Relaxed crystal structures

TlLaO3 (P21/m), relaxed in HSE06:
{"group": "P2_1/m", "cell": {"a": 5.808, "b": 3.968, "c": 8.077, "beta": 101.87}, "sites": [["Tl", "2e", 0.1172, 0.25, 0.1618], ["La", "2e", 0.275, 0.25, 0.6152], ["O", "2e", 0.0882, 0.25, 0.893], ["O", "2e", 0.4427, 0.25, 0.3437], ["O", "2e", 0.9517, 0.25, 0.3796]]}

TlAcO3 (P21/m), relaxed in HSE06:
{"group": "P2_1/m", "cell": {"a": 5.955, "b": 4.124, "c": 8.083, "beta": 103.07}, "sites": [["Tl", "2e", 0.109, 0.25, 0.1624], ["Ac", "2e", 0.2829, 0.25, 0.6245], ["O", "2e", 0.081, 0.25, 0.8951], ["O", "2e", 0.438, 0.25, 0.3405], ["O", "2e", 0.9509, 0.25, 0.3766]]}
